Relaxed structures: P63/mmc Tl(0001) on Fm-3m Ac(111)

4 cells of Tl(0001) on 3 of Ac(111), with [2-1-10] along [1-21]; the film is strained by −1.0% and −1.0% in the plane and +1.3% along its normal. The learned potential PET-MAD placed the film on the substrate, for up to three pairs of terminations. DFT then relaxed up to 6 Å on each side of the interface, with the rest of the substrate held and the rest of the film rigid, and the same atoms of each slab alone.

The interface (Ac12Tl20), relaxed in r2SCAN+rVV10:
32
Lattice="0 6.9286 0 -6.0004 -3.4643 0 0 0 38.4" pbc="T T F"
Ac -4.032 0.014 7.442
Ac -0.032 0.014 7.442
Ac -2.032 3.478 7.442
Ac -4.016 -2.311 10.535
Ac -2.015 1.153 10.535
Ac -0.015 4.617 10.535
Ac -2.068 -1.141 13.841
Ac -4.057 2.302 13.81
Ac -0.039 2.314 13.864
Ac -4.078 0.056 17.026
Ac -2.04 3.451 17.015
Ac -0.016 6.849 16.986
Tl -3.584 2.474 19.911
Tl -0.301 4.381 19.882
Tl -3.198 -1.185 20.004
Tl -0.522 1.15 20.04
Tl -4.412 0.771 22.605
Tl -1.502 2.678 22.665
Tl -4.465 4.281 22.698
Tl -1.385 6.08 22.684
Tl -3.529 -1.002 25.498
Tl -0.528 0.73 25.498
Tl -3.529 2.463 25.498
Tl -0.528 4.195 25.498
Tl -4.53 0.727 28.295
Tl -1.53 2.459 28.295
Tl -4.53 4.191 28.295
Tl -1.53 5.923 28.295
Tl -3.528 -1.005 31.13
Tl -0.527 0.727 31.13
Tl -3.528 2.459 31.13
Tl -0.527 4.192 31.13

The strained slab of P63/mmc Tl(0001) alone (Tl20), relaxed in r2SCAN+rVV10:
20
Lattice="0 6.9286 0 -6.0004 -3.4643 0 0 0 25.6" pbc="T T F"
Tl -3.452 -0.882 7.324
Tl -0.452 0.85 7.324
Tl -3.452 2.582 7.324
Tl -0.452 4.314 7.324
Tl -4.435 0.882 10.076
Tl -1.435 2.614 10.076
Tl -4.435 4.346 10.076
Tl -1.435 6.079 10.076
Tl -3.455 -0.886 12.8
Tl -0.455 0.846 12.8
Tl -3.455 2.578 12.8
Tl -0.455 4.311 12.8
Tl -4.456 0.843 15.597
Tl -1.456 2.575 15.597
Tl -4.456 4.307 15.597
Tl -1.456 6.039 15.597
Tl -3.454 -0.889 18.432
Tl -0.454 0.843 18.432
Tl -3.454 2.575 18.432
Tl -0.454 4.308 18.432
